Relaxed structures from a DFT study of the reaction O-H* + SiHCl3 → O-SiCl3* + H2 (first ligand exchange) on amorphous SiO2 with 4.1 OH per nm²

They can include metastable forms, forms that only their symmetry keeps from distorting, and reference structures, such as a clean host or a free molecule. Many lattices were held, and may come from another functional. Learned potentials proposed many of the starting structures, and made any amorphous part.

A slab (3 Cl, 13 H, 60 O and 30 Si atoms), relaxed in r2SCAN+rVV10 with the first 34 atoms held:
106
Lattice="12.0481 0 0 -0.1842 12.0409 0 0 0 27.5" pbc="T T F"
H 6.495 8.504 6
H 1.397 2.37 6.221
H 5.891 4.253 6.189
H 11.44 11.547 6.236
O 0.269 11.59 6.618
O 0.771 2.226 6.933
O 8.161 3.645 7.092
H 10.634 4.226 7.212
Si 6.606 3.958 7.436
Si 6.571 8.685 7.449
Si 0.771 0.764 7.654
O 7.192 10.182 7.744
H 2.94 4.14 7.884
Si 9.444 3.98 8.027
O 5.941 2.668 8.148
O 7.549 7.546 8.092
O 5.076 8.57 8.086
O 2.237 0.405 8.21
O 6.488 5.182 8.481
O 9.145 0.083 8.704
O 11.695 0.874 8.784
O 9.067 5.368 8.81
O 3.884 10.753 8.875
O 9.703 2.679 8.951
Si 7.654 6.183 8.968
Si 7.948 10.878 9
Si 3.326 0.06 9.346
Si 10.2 1.178 9.301
Si 4.285 9.267 9.312
O 8.806 9.659 9.647
O 2.968 8.441 9.835
O 6.863 11.426 10.101
O 5.329 9.28 10.562
O 2.308 11.819 10.685
Si 3.012 4.297 9.33
O 3.004 5.893 9.464
O 4.472 1.165 9.662
Si 5.363 2.519 9.666
O 4.385 3.753 9.989
O 1.81 3.586 10.154
O 7.33 6.401 10.546
Si 2.843 7.022 10.578
O 6.538 2.637 10.793
O 10.357 1.091 10.901
Si 9.198 9.475 11.216
O 1.402 6.791 11.288
O 10.689 9.982 11.496
O 11.739 3.275 11.554
O 4.129 7.032 11.582
Si 1.307 3.312 11.674
O 8.998 7.959 11.715
Si 7.114 11.499 11.704
O 9.062 3.19 11.757
Si 10.465 2.358 11.914
Si 4.956 8.404 11.911
O 7.977 0.873 12.015
Si 7.628 2.446 11.978
Si 7.653 7.086 11.967
Si 2.013 0.283 12.142
O 8.179 10.365 12.105
O 1.958 1.916 12.222
O 0.336 11.782 12.364
O 6.406 8.002 12.482
O 1.702 4.575 12.643
O 5.871 11.364 12.734
Si 1.179 6.121 12.759
Si 11.445 10.559 12.803
O 3.983 9.269 12.858
O 7.924 6.089 13.219
O 2.767 11.626 13.269
O 10.723 1.82 13.407
O 11.716 6.15 13.36
O 0.259 9.308 13.35
O 7.154 2.786 13.491
O 1.981 7.169 13.722
O 10.384 11.202 13.869
Si 3.373 10.284 13.964
Si 1.185 8.447 14.375
Si 5.941 11.344 14.385
Si 10.318 0.667 14.467
H 8.045 10.614 14.631
Si 8.209 6.64 14.731
O 9.718 7.23 14.737
O 8.743 0.908 14.757
Si 7.422 1.868 14.826
Si 11.2 6.599 14.859
O 2.297 9.495 14.891
O 7.148 10.367 14.892
O 4.577 10.712 14.941
O 6.215 0.803 14.956
H 7.118 8.626 15.118
O 7.148 7.673 15.332
O 0.161 7.758 15.427
O 11.215 0.743 15.802
O 8.15 5.369 15.791
H 7.692 3.762 15.908
O 11.21 5.324 15.853
O 7.472 2.829 16.109
H 10.351 4.998 16.145
H 11.06 1.455 16.431
H 7.743 5.662 16.616
Cl 8.303 0.263 18.065
Cl 10.147 3.049 18.066
H 7.356 2.905 18.823
Si 8.553 2.075 18.926
Cl 9.012 1.814 20.887

A slab (3 Cl, 13 H, 60 O and 30 Si atoms), relaxed in r2SCAN+rVV10 with the first 34 atoms held:
106
Lattice="12.0481 0 0 -0.1842 12.0409 0 0 0 27.5" pbc="T T F"
H 6.495 8.504 6
H 1.397 2.37 6.221
H 5.891 4.253 6.189
H 11.44 11.547 6.236
O 0.269 11.59 6.618
O 0.771 2.226 6.933
O 8.161 3.645 7.092
H 10.634 4.226 7.212
Si 6.606 3.958 7.436
Si 6.571 8.685 7.449
Si 0.771 0.764 7.654
O 7.192 10.182 7.744
H 2.94 4.14 7.884
Si 9.444 3.98 8.027
O 5.941 2.668 8.148
O 7.549 7.546 8.092
O 5.076 8.57 8.086
O 2.237 0.405 8.21
O 6.488 5.182 8.481
O 9.145 0.083 8.704
O 11.695 0.874 8.784
O 9.067 5.368 8.81
O 3.884 10.753 8.875
O 9.703 2.679 8.951
Si 7.654 6.183 8.968
Si 7.948 10.878 9
Si 3.326 0.06 9.346
Si 10.2 1.178 9.301
Si 4.285 9.267 9.312
O 8.806 9.659 9.647
O 2.968 8.441 9.835
O 6.863 11.426 10.101
O 5.329 9.28 10.562
O 2.308 11.819 10.685
Si 3.008 4.294 9.331
O 2.995 5.889 9.46
O 4.474 1.165 9.662
Si 5.362 2.52 9.671
O 4.384 3.753 9.989
O 1.807 3.573 10.152
O 7.312 6.426 10.53
Si 2.847 7.019 10.576
O 6.521 2.629 10.828
O 10.33 1.08 10.904
Si 9.21 9.47 11.21
O 1.411 6.787 11.292
O 10.702 9.979 11.481
O 11.734 3.25 11.555
O 4.144 7.02 11.567
Si 1.305 3.301 11.674
O 9.001 7.96 11.708
Si 7.106 11.475 11.703
O 9.046 3.169 11.775
Si 10.455 2.344 11.921
Si 4.959 8.397 11.909
Si 7.611 2.439 12.015
Si 7.652 7.088 11.958
Si 2.016 0.274 12.147
O 7.923 0.857 12.088
O 8.204 10.372 12.102
O 1.959 1.907 12.225
O 0.338 11.775 12.373
O 6.41 8.009 12.49
O 1.701 4.565 12.636
O 5.858 11.262 12.709
Si 1.178 6.112 12.76
O 3.955 9.243 12.847
Si 11.45 10.543 12.799
O 7.932 6.038 13.143
O 0.259 9.29 13.34
O 2.771 11.612 13.271
O 10.707 1.797 13.409
O 11.717 6.14 13.353
O 7.179 2.779 13.557
O 1.982 7.154 13.728
O 10.376 11.181 13.861
Si 3.358 10.257 13.961
Si 1.173 8.427 14.378
Si 5.952 11.222 14.356
Si 10.357 0.641 14.481
H 8.018 10.343 14.453
Si 8.256 6.436 14.703
O 9.708 7.164 14.734
Si 7.427 1.778 14.823
O 6.247 0.696 14.89
O 8.806 0.932 14.88
Si 11.201 6.564 14.868
O 2.279 9.484 14.893
O 7.146 10.237 14.856
O 4.574 10.653 14.938
H 7.038 8.299 15.161
O 7.117 7.355 15.365
O 0.145 7.745 15.425
H 7.744 4.42 15.61
O 8.449 5.078 15.562
O 11.321 0.7 15.768
O 11.261 5.292 15.859
H 10.39 4.922 16.069
O 7.336 2.71 16.16
H 11.236 1.441 16.375
Si 7.735 2.558 17.724
Cl 9.733 2.892 17.938
H 8.961 6.871 17.894
H 9.64 6.826 18.198
Cl 7.3 0.701 18.371
Cl 6.721 3.954 18.749

A slab (3 Cl, 13 H, 60 O and 30 Si atoms), relaxed in r2SCAN+rVV10 with the first 34 atoms held:
106
Lattice="12.0481 0 0 -0.1842 12.0409 0 0 0 27.5" pbc="T T F"
H 6.495 8.504 6
H 1.397 2.37 6.221
H 5.891 4.253 6.189
H 11.44 11.547 6.235
O 0.269 11.591 6.618
O 0.771 2.226 6.933
O 8.161 3.645 7.092
H 10.633 4.226 7.212
Si 6.606 3.958 7.436
Si 6.571 8.685 7.449
Si 0.771 0.764 7.654
O 7.192 10.182 7.743
H 2.94 4.14 7.884
Si 9.444 3.98 8.027
O 5.941 2.668 8.148
O 7.549 7.546 8.092
O 5.076 8.57 8.086
O 2.237 0.405 8.21
O 6.488 5.182 8.481
O 9.145 0.083 8.704
O 11.695 0.874 8.784
O 9.067 5.368 8.81
O 3.884 10.753 8.875
O 9.703 2.679 8.951
Si 7.654 6.183 8.968
Si 7.948 10.878 9
Si 3.326 0.06 9.347
Si 10.2 1.178 9.301
Si 4.285 9.267 9.312
O 8.806 9.659 9.647
O 2.968 8.441 9.835
O 6.863 11.426 10.101
O 5.329 9.28 10.562
O 2.308 11.819 10.685
Si 3.016 4.292 9.328
O 3.001 5.888 9.461
O 4.471 1.165 9.661
Si 5.366 2.516 9.67
O 4.388 3.752 9.99
O 1.81 3.575 10.144
O 7.32 6.417 10.537
Si 2.847 7.02 10.57
O 6.53 2.621 10.81
O 10.352 1.091 10.902
Si 9.195 9.472 11.216
O 1.399 6.801 11.273
O 11.731 3.275 11.541
O 10.679 10 11.502
O 4.133 7.025 11.573
Si 1.299 3.307 11.661
O 9.002 7.958 11.715
Si 7.106 11.49 11.705
O 9.045 3.182 11.764
Si 10.454 2.363 11.91
Si 4.96 8.398 11.91
O 7.973 0.857 12.034
Si 7.616 2.431 12.005
Si 7.656 7.08 11.966
Si 2.012 0.282 12.143
O 8.173 10.355 12.107
O 1.952 1.916 12.221
O 0.334 11.787 12.377
O 6.405 7.993 12.493
O 1.688 4.58 12.621
Si 1.172 6.125 12.736
O 5.861 11.328 12.725
O 3.967 9.254 12.849
Si 11.426 10.576 12.814
O 7.939 6.043 13.168
O 11.71 6.145 13.345
O 2.769 11.623 13.268
O 10.724 1.835 13.404
O 0.23 9.315 13.361
O 7.146 2.756 13.518
O 1.964 7.17 13.711
O 10.364 11.223 13.884
Si 3.372 10.276 13.956
Cl 4.68 4.91 14.262
Si 1.175 8.453 14.365
Si 5.952 11.279 14.378
Si 10.31 0.705 14.473
H 8.009 10.398 14.461
Si 8.241 6.445 14.729
O 8.754 0.945 14.827
Si 11.199 6.605 14.84
O 9.702 7.177 14.754
Si 7.386 1.853 14.874
O 2.283 9.499 14.883
O 7.136 10.263 14.853
O 4.574 10.675 14.939
O 6.227 0.731 14.95
H 7.015 8.309 15.142
O 7.108 7.373 15.381
O 0.15 7.763 15.423
O 8.37 5.09 15.625
O 11.277 0.954 15.747
O 11.127 5.323 15.844
Cl 2.068 3.628 15.852
H 9.282 4.921 15.923
H 11.924 4.804 16.012
H 7.562 3.703 16.055
Si 3.806 4.703 16.073
O 7.28 2.771 16.176
H 11.195 0.386 16.516
Cl 3.348 6.519 16.85
H 4.682 3.963 16.984

A slab (3 Cl, 13 H, 60 O and 30 Si atoms), relaxed in r2SCAN+rVV10 with the first 34 atoms held:
106
Lattice="12.0481 0 0 -0.1842 12.0409 0 0 0 27.5" pbc="T T F"
H 6.495 8.504 6
H 1.397 2.37 6.221
H 5.891 4.253 6.189
H 11.44 11.547 6.235
O 0.269 11.591 6.618
O 0.771 2.226 6.933
O 8.161 3.645 7.092
H 10.633 4.226 7.212
Si 6.606 3.958 7.436
Si 6.571 8.685 7.449
Si 0.771 0.764 7.654
O 7.192 10.182 7.743
H 2.94 4.14 7.884
Si 9.444 3.98 8.027
O 5.941 2.668 8.148
O 7.549 7.546 8.092
O 5.076 8.57 8.086
O 2.237 0.405 8.21
O 6.488 5.182 8.481
O 9.145 0.083 8.704
O 11.695 0.874 8.784
O 9.067 5.368 8.81
O 3.884 10.753 8.875
O 9.703 2.679 8.951
Si 7.654 6.183 8.968
Si 7.948 10.878 9
Si 3.326 0.06 9.347
Si 10.2 1.178 9.301
Si 4.285 9.267 9.312
O 8.806 9.659 9.647
O 2.968 8.441 9.835
O 6.863 11.426 10.101
O 5.329 9.28 10.562
O 2.308 11.819 10.685
Si 3.01 4.291 9.328
O 3.001 5.887 9.463
O 4.473 1.163 9.661
Si 5.365 2.516 9.669
O 4.379 3.746 9.991
O 1.796 3.581 10.14
O 7.322 6.42 10.537
Si 2.848 7.021 10.571
O 6.532 2.626 10.806
O 10.35 1.091 10.904
Si 9.199 9.474 11.214
O 1.4 6.802 11.275
O 10.688 9.996 11.493
O 11.73 3.269 11.568
O 4.134 7.026 11.575
Si 1.3 3.308 11.661
O 9.004 7.961 11.715
Si 7.106 11.489 11.705
O 9.045 3.176 11.784
Si 10.452 2.352 11.926
Si 4.96 8.399 11.91
O 7.957 0.862 12.046
Si 7.607 2.437 12.011
Si 7.657 7.083 11.966
Si 2.014 0.282 12.142
O 8.182 10.363 12.105
O 1.958 1.915 12.208
O 0.34 11.781 12.384
O 6.407 7.998 12.491
O 1.708 4.58 12.616
Si 1.184 6.124 12.738
O 5.86 11.313 12.722
O 3.963 9.256 12.845
Si 11.428 10.569 12.81
O 7.945 6.049 13.168
O 2.772 11.631 13.273
O 10.719 1.809 13.417
O 11.725 6.123 13.354
O 0.222 9.305 13.364
O 7.118 2.773 13.517
O 1.971 7.173 13.713
O 10.36 11.216 13.868
Si 3.37 10.275 13.955
Si 1.172 8.449 14.369
Si 5.949 11.278 14.376
Si 10.28 0.675 14.482
H 8.015 10.411 14.493
Si 8.245 6.455 14.729
O 8.733 0.962 14.825
Si 11.207 6.587 14.846
O 9.715 7.169 14.759
O 6.212 0.736 14.934
Si 7.362 1.866 14.87
O 2.277 9.503 14.881
O 7.134 10.27 14.863
O 4.571 10.675 14.94
H 7.038 8.336 15.139
Cl 1.626 3.089 15.38
O 7.12 7.397 15.368
O 0.161 7.742 15.427
O 8.352 5.099 15.625
O 11.194 0.756 15.818
O 11.123 5.298 15.844
H 11.874 4.697 15.922
H 9.26 4.926 15.929
H 7.518 3.712 16.068
H 1.946 0.338 16.189
O 7.283 2.767 16.184
H 10.86 1.238 16.578
Si 2.115 1.668 16.775
Cl 4.03 1.965 17.328
Cl 0.885 1.908 18.382

A slab (3 Cl, 13 H, 60 O and 30 Si atoms), relaxed in r2SCAN+rVV10 with the first 34 atoms held:
106
Lattice="12.0481 0 0 -0.1842 12.0409 0 0 0 27.5" pbc="T T F"
H 6.495 8.504 6
H 1.397 2.37 6.221
H 5.891 4.253 6.189
H 11.44 11.547 6.235
O 0.269 11.591 6.618
O 0.771 2.226 6.933
O 8.161 3.645 7.092
H 10.633 4.226 7.212
Si 6.606 3.958 7.436
Si 6.571 8.685 7.449
Si 0.771 0.764 7.654
O 7.192 10.182 7.743
H 2.94 4.14 7.884
Si 9.444 3.98 8.027
O 5.941 2.668 8.148
O 7.549 7.546 8.092
O 5.076 8.57 8.086
O 2.237 0.405 8.21
O 6.488 5.182 8.481
O 9.145 0.083 8.704
O 11.695 0.874 8.784
O 9.067 5.368 8.81
O 3.884 10.753 8.875
O 9.703 2.679 8.951
Si 7.654 6.183 8.968
Si 7.948 10.878 9
Si 3.326 0.06 9.347
Si 10.2 1.178 9.301
Si 4.285 9.267 9.312
O 8.806 9.659 9.647
O 2.968 8.441 9.835
O 6.863 11.426 10.101
O 5.329 9.28 10.562
O 2.308 11.819 10.685
Si 3.012 4.291 9.328
O 3.004 5.888 9.458
O 4.472 1.164 9.662
Si 5.366 2.517 9.669
O 4.381 3.747 9.99
O 1.8 3.582 10.144
O 7.323 6.419 10.537
Si 2.851 7.019 10.569
O 6.533 2.63 10.804
O 10.351 1.091 10.903
Si 9.196 9.476 11.216
O 1.404 6.793 11.273
O 10.683 10 11.499
O 11.729 3.27 11.561
O 4.135 7.025 11.574
Si 1.298 3.305 11.661
O 9.003 7.962 11.715
Si 7.106 11.492 11.706
O 9.046 3.178 11.784
Si 10.452 2.352 11.925
Si 4.961 8.399 11.909
O 7.961 0.865 12.032
Si 7.607 2.438 12.008
Si 7.658 7.084 11.967
Si 2.015 0.281 12.142
O 8.18 10.365 12.107
O 1.955 1.914 12.216
O 0.341 11.78 12.383
O 6.407 7.998 12.491
O 1.703 4.573 12.626
Si 1.184 6.12 12.736
O 5.862 11.324 12.727
O 3.962 9.255 12.844
Si 11.429 10.569 12.813
O 7.945 6.052 13.172
O 11.723 6.126 13.348
O 2.771 11.627 13.272
O 10.726 1.811 13.414
O 0.229 9.304 13.359
O 7.113 2.768 13.513
O 1.974 7.167 13.711
O 10.384 11.215 13.897
Si 3.372 10.274 13.955
Si 1.176 8.444 14.364
Si 5.95 11.285 14.381
Si 10.286 0.688 14.493
H 8.023 10.444 14.54
Si 8.244 6.463 14.732
O 8.727 0.947 14.791
Si 11.204 6.588 14.839
O 9.715 7.179 14.757
O 6.209 0.74 14.948
Si 7.37 1.863 14.867
O 2.279 9.498 14.881
O 7.131 10.273 14.867
O 4.574 10.671 14.939
H 7.04 8.347 15.136
O 7.12 7.408 15.368
O 0.161 7.742 15.422
Cl 1.728 3.169 15.481
O 8.35 5.111 15.635
O 11.118 5.299 15.835
O 11.087 0.886 15.879
H 11.833 4.652 15.861
H 9.261 4.926 15.926
H 11.925 0.437 16.025
H 7.547 3.715 16.053
O 7.301 2.774 16.174
Cl 2.124 0.177 16.844
Si 2.395 2.181 17.143
Cl 4.352 2.56 17.386
H 1.605 2.606 18.301

A slab (3 Cl, 13 H, 60 O and 30 Si atoms), relaxed in r2SCAN+rVV10 with the first 34 atoms held:
106
Lattice="12.0481 0 0 -0.1842 12.0409 0 0 0 27.5" pbc="T T F"
H 6.495 8.504 6
H 1.397 2.37 6.221
H 5.891 4.253 6.189
H 11.44 11.547 6.236
O 0.269 11.59 6.618
O 0.771 2.226 6.933
O 8.161 3.645 7.092
H 10.634 4.226 7.212
Si 6.606 3.958 7.436
Si 6.571 8.685 7.449
Si 0.771 0.764 7.654
O 7.192 10.182 7.744
H 2.94 4.14 7.884
Si 9.444 3.98 8.027
O 5.941 2.668 8.148
O 7.549 7.546 8.092
O 5.076 8.57 8.086
O 2.237 0.405 8.21
O 6.488 5.182 8.481
O 9.145 0.083 8.704
O 11.695 0.874 8.784
O 9.067 5.368 8.81
O 3.884 10.753 8.875
O 9.703 2.679 8.951
Si 7.654 6.183 8.968
Si 7.948 10.878 9
Si 3.326 0.06 9.346
Si 10.2 1.178 9.301
Si 4.285 9.267 9.312
O 8.806 9.659 9.647
O 2.968 8.441 9.835
O 6.863 11.426 10.101
O 5.329 9.28 10.562
O 2.308 11.819 10.685
Si 3.015 4.292 9.328
O 3 5.888 9.46
O 4.471 1.166 9.661
Si 5.366 2.517 9.671
O 4.387 3.752 9.99
O 1.81 3.576 10.146
O 7.321 6.418 10.537
Si 2.847 7.02 10.57
O 6.528 2.62 10.812
O 10.353 1.091 10.902
Si 9.197 9.473 11.215
O 1.4 6.799 11.275
O 11.731 3.276 11.542
O 10.682 10.001 11.499
O 4.135 7.025 11.57
Si 1.299 3.307 11.663
O 9.004 7.958 11.714
Si 7.107 11.488 11.705
O 9.045 3.181 11.763
Si 10.454 2.363 11.909
Si 4.961 8.397 11.91
O 7.972 0.856 12.035
Si 7.616 2.43 12.006
Si 7.658 7.081 11.965
Si 2.013 0.283 12.143
O 8.175 10.355 12.106
O 1.952 1.917 12.222
O 0.336 11.785 12.38
O 6.407 7.992 12.493
O 1.69 4.578 12.624
Si 1.174 6.124 12.738
O 5.863 11.323 12.725
O 3.967 9.252 12.849
Si 11.427 10.574 12.813
O 7.945 6.045 13.167
O 2.773 11.625 13.266
O 10.722 1.834 13.403
O 11.713 6.144 13.35
O 0.229 9.311 13.359
O 7.15 2.755 13.52
O 1.966 7.171 13.711
O 10.365 11.22 13.883
Si 3.374 10.277 13.955
Cl 4.743 4.992 14.214
Si 1.177 8.454 14.365
Si 5.955 11.275 14.378
Si 10.312 0.702 14.472
H 8.013 10.397 14.471
Si 8.246 6.445 14.727
O 8.757 0.942 14.829
Si 11.202 6.609 14.844
O 9.705 7.181 14.753
O 6.231 0.728 14.949
Si 7.39 1.851 14.875
O 2.281 9.505 14.881
O 7.137 10.259 14.855
O 4.576 10.673 14.94
H 7.015 8.306 15.144
O 7.114 7.37 15.384
O 0.155 7.766 15.425
O 8.374 5.089 15.621
O 11.282 0.95 15.745
Cl 2.157 3.848 15.93
H 9.285 4.92 15.924
O 11.125 5.332 15.853
H 11.93 4.836 16.048
H 7.566 3.701 16.054
Si 3.913 4.914 16.055
O 7.285 2.769 16.177
H 11.218 0.366 16.503
Cl 3.5 6.776 16.738
H 4.799 4.216 16.988

A slab (12 H, 60 O and 29 Si atoms), relaxed in r2SCAN+rVV10 with the first 34 atoms held:
101
Lattice="12.0481 0 0 -0.1842 12.0409 0 0 0 27.5" pbc="T T F"
H 6.495 8.504 6
H 1.397 2.37 6.221
H 5.891 4.253 6.189
H 11.44 11.547 6.236
O 0.269 11.59 6.618
O 0.771 2.226 6.933
O 8.161 3.645 7.092
H 10.634 4.226 7.212
Si 6.606 3.958 7.436
Si 6.571 8.685 7.449
Si 0.771 0.764 7.654
O 7.192 10.182 7.744
H 2.94 4.14 7.884
Si 9.444 3.98 8.027
O 5.941 2.668 8.148
O 7.549 7.546 8.092
O 5.076 8.57 8.086
O 2.237 0.405 8.21
O 6.488 5.182 8.481
O 9.145 0.083 8.704
O 11.695 0.874 8.784
O 9.067 5.368 8.81
O 3.884 10.753 8.875
O 9.703 2.679 8.951
Si 7.654 6.183 8.968
Si 7.948 10.878 9
Si 3.326 0.06 9.346
Si 10.2 1.178 9.301
Si 4.285 9.267 9.312
O 8.806 9.659 9.647
O 2.968 8.441 9.835
O 6.863 11.426 10.101
O 5.329 9.28 10.562
O 2.308 11.819 10.685
Si 3.009 4.294 9.329
O 2.991 5.89 9.469
O 4.471 1.167 9.663
Si 5.363 2.521 9.669
O 4.383 3.755 9.987
O 1.807 3.574 10.148
O 7.338 6.408 10.545
Si 2.841 7.023 10.58
O 6.526 2.644 10.81
O 10.361 1.094 10.9
Si 9.195 9.479 11.217
O 1.401 6.798 11.296
O 10.689 9.987 11.487
O 11.739 3.277 11.559
O 4.128 7.032 11.583
O 9.058 3.198 11.745
Si 1.308 3.306 11.669
O 9.005 7.966 11.726
Si 7.113 11.503 11.706
Si 10.458 2.365 11.907
Si 4.958 8.403 11.911
O 7.981 0.878 11.999
Si 7.628 2.449 11.986
Si 7.66 7.088 11.971
Si 2.01 0.282 12.139
O 8.179 10.371 12.104
O 1.958 1.914 12.226
O 0.331 11.788 12.349
O 6.407 8.001 12.479
O 1.712 4.569 12.635
O 5.869 11.378 12.738
Si 1.178 6.108 12.755
Si 11.459 10.551 12.789
O 3.983 9.265 12.862
O 7.934 6.088 13.213
O 11.707 6.117 13.346
O 0.285 9.297 13.309
O 2.751 11.618 13.27
O 10.7 1.821 13.401
O 7.19 2.77 13.514
O 1.967 7.145 13.741
O 10.423 11.178 13.887
Si 3.366 10.279 13.963
Si 10.33 0.648 14.449
Si 1.176 8.441 14.367
Si 5.93 11.36 14.391
O 8.745 0.811 14.733
Si 7.469 1.843 14.844
Si 8.162 6.584 14.757
H 8.024 10.736 14.79
Si 11.241 6.527 14.866
O 9.716 7.025 14.873
O 2.291 9.483 14.891
O 7.133 10.381 14.9
O 4.562 10.726 14.938
O 6.224 0.814 14.971
H 7.176 8.669 15.054
O 7.171 7.72 15.288
O 0.118 7.776 15.405
O 11.235 0.785 15.779
O 11.453 5.2 15.777
O 7.856 5.342 15.787
H 7.772 3.716 15.971
O 7.635 2.758 16.139
H 11.298 1.653 16.186
H 7.222 5.618 16.458
H 11.267 5.275 16.716

A slab (3 Cl, 11 H, 60 O and 30 Si atoms), relaxed in r2SCAN+rVV10 with the first 34 atoms held:
104
Lattice="12.0481 0 0 -0.1842 12.0409 0 0 0 27.5" pbc="T T F"
H 6.495 8.504 6
H 1.397 2.37 6.221
H 5.891 4.253 6.189
H 11.44 11.547 6.235
O 0.269 11.591 6.618
O 0.771 2.226 6.933
O 8.161 3.645 7.092
H 10.633 4.226 7.212
Si 6.606 3.958 7.436
Si 6.571 8.685 7.449
Si 0.771 0.764 7.654
O 7.192 10.182 7.743
H 2.94 4.14 7.884
Si 9.444 3.98 8.027
O 5.941 2.668 8.148
O 7.549 7.546 8.092
O 5.076 8.57 8.086
O 2.237 0.405 8.21
O 6.488 5.182 8.481
O 9.145 0.083 8.704
O 11.695 0.874 8.784
O 9.067 5.368 8.81
O 3.884 10.753 8.875
O 9.703 2.679 8.951
Si 7.654 6.183 8.968
Si 7.948 10.878 9
Si 3.326 0.06 9.347
Si 10.2 1.178 9.301
Si 4.285 9.267 9.312
O 8.806 9.659 9.647
O 2.968 8.441 9.835
O 6.863 11.426 10.101
O 5.329 9.28 10.562
O 2.308 11.819 10.685
Si 3.017 4.295 9.331
O 3.009 5.892 9.463
O 4.472 1.164 9.661
Si 5.368 2.515 9.672
O 4.387 3.748 9.991
O 1.809 3.592 10.157
O 7.32 6.419 10.536
Si 2.852 7.021 10.575
O 6.531 2.617 10.814
O 10.358 1.095 10.902
Si 9.201 9.468 11.211
O 1.409 6.792 11.286
O 10.693 9.988 11.477
O 11.734 3.283 11.561
O 4.136 7.029 11.58
Si 1.304 3.315 11.674
O 9.005 7.956 11.712
Si 7.113 11.489 11.705
O 9.046 3.181 11.773
Si 10.456 2.366 11.911
Si 4.963 8.403 11.913
O 7.978 0.858 12.038
Si 7.615 2.431 12.013
Si 7.656 7.081 11.966
Si 2.016 0.285 12.142
O 8.187 10.359 12.103
O 1.955 1.918 12.22
O 0.337 11.788 12.377
O 6.411 8.002 12.489
O 1.702 4.577 12.649
O 5.87 11.325 12.726
Si 1.185 6.126 12.753
O 3.968 9.262 12.848
Si 11.438 10.562 12.789
O 7.938 6.046 13.168
O 0.249 9.31 13.337
O 2.771 11.631 13.271
O 10.726 1.818 13.402
O 11.72 6.143 13.357
O 7.148 2.755 13.528
O 1.975 7.173 13.727
O 10.357 11.198 13.847
Si 3.377 10.283 13.959
Si 10.295 0.663 14.439
Si 1.181 8.461 14.366
Si 5.964 11.276 14.38
H 8.014 10.372 14.451
Si 8.239 6.462 14.727
O 9.698 7.205 14.737
O 8.768 0.943 14.834
Si 11.191 6.627 14.839
O 7.142 10.254 14.85
Si 7.398 1.855 14.887
O 2.284 9.512 14.884
O 4.581 10.681 14.939
O 6.247 0.726 14.955
H 7.029 8.337 15.147
O 7.104 7.393 15.364
O 0.146 7.783 15.417
Cl 1.279 2.907 15.637
O 8.368 5.11 15.624
O 11.249 0.771 15.745
H 11.839 4.745 15.95
H 9.277 4.955 15.94
O 11.099 5.359 15.857
H 7.564 3.708 16.073
O 7.326 2.765 16.191
Si 0.129 1.616 16.733
Cl 1.342 0.369 17.739
Cl 11.042 2.703 18.001

A slab (3 Cl, 11 H, 60 O and 30 Si atoms), relaxed in r2SCAN+rVV10 with the first 34 atoms held:
104
Lattice="12.0481 0 0 -0.1842 12.0409 0 0 0 27.5" pbc="T T F"
H 6.495 8.504 6
H 1.397 2.37 6.221
H 5.891 4.253 6.189
H 11.44 11.547 6.235
O 0.269 11.591 6.618
O 0.771 2.226 6.933
O 8.161 3.645 7.092
H 10.633 4.226 7.212
Si 6.606 3.958 7.436
Si 6.571 8.685 7.449
Si 0.771 0.764 7.654
O 7.192 10.182 7.743
H 2.94 4.14 7.884
Si 9.444 3.98 8.027
O 5.941 2.668 8.148
O 7.549 7.546 8.092
O 5.076 8.57 8.086
O 2.237 0.405 8.21
O 6.488 5.182 8.481
O 9.145 0.083 8.704
O 11.695 0.874 8.784
O 9.067 5.368 8.81
O 3.884 10.753 8.875
O 9.703 2.679 8.951
Si 7.654 6.183 8.968
Si 7.948 10.878 9
Si 3.326 0.06 9.347
Si 10.2 1.178 9.301
Si 4.285 9.267 9.312
O 8.806 9.659 9.647
O 2.968 8.441 9.835
O 6.863 11.426 10.101
O 5.329 9.28 10.562
O 2.308 11.819 10.685
Si 3.006 4.291 9.331
O 2.984 5.886 9.475
O 4.472 1.167 9.663
Si 5.365 2.521 9.67
O 4.381 3.753 9.988
O 1.804 3.57 10.15
O 7.333 6.409 10.544
Si 2.842 7.024 10.58
O 6.531 2.646 10.809
O 10.361 1.089 10.901
Si 9.199 9.473 11.214
O 1.401 6.811 11.299
O 10.7 9.972 11.464
O 11.738 3.265 11.577
O 4.128 7.032 11.583
Si 1.306 3.304 11.673
O 9.004 7.961 11.726
Si 7.116 11.497 11.706
O 9.064 3.187 11.762
Si 10.46 2.347 11.925
Si 4.957 8.405 11.911
O 7.978 0.874 12
Si 7.628 2.445 11.991
Si 7.655 7.088 11.97
Si 2.014 0.284 12.14
O 8.188 10.368 12.101
O 1.966 1.916 12.231
O 0.334 11.787 12.345
O 6.406 8.006 12.479
O 1.706 4.577 12.629
O 5.874 11.365 12.74
Si 1.177 6.116 12.753
Si 11.463 10.544 12.766
O 3.976 9.266 12.857
O 7.917 6.08 13.209
O 11.703 6.134 13.343
O 0.3 9.295 13.287
O 2.757 11.623 13.272
O 10.707 1.797 13.418
O 7.182 2.764 13.516
O 1.966 7.141 13.752
O 10.406 11.156 13.847
Si 3.369 10.282 13.963
Si 1.182 8.451 14.358
Si 5.935 11.349 14.394
Si 10.32 0.612 14.453
O 8.735 0.801 14.726
Si 7.462 1.834 14.845
Si 8.143 6.576 14.753
Si 11.22 6.577 14.848
O 9.695 7.04 14.844
H 8.029 10.716 14.788
O 2.292 9.49 14.89
O 7.135 10.369 14.905
O 4.566 10.715 14.939
O 6.218 0.805 14.97
H 7.165 8.659 15.07
O 7.153 7.707 15.293
O 0.111 7.8 15.395
O 11.207 0.666 15.793
Cl 1.495 3.266 15.819
O 7.867 5.324 15.774
O 11.373 5.301 15.837
H 7.771 3.699 15.98
O 7.627 2.743 16.144
H 11.11 1.406 16.404
H 7.342 5.615 16.528
Si 0.196 4.42 16.847
Cl 10.95 3.227 17.871
Cl 1.196 5.588 18.153
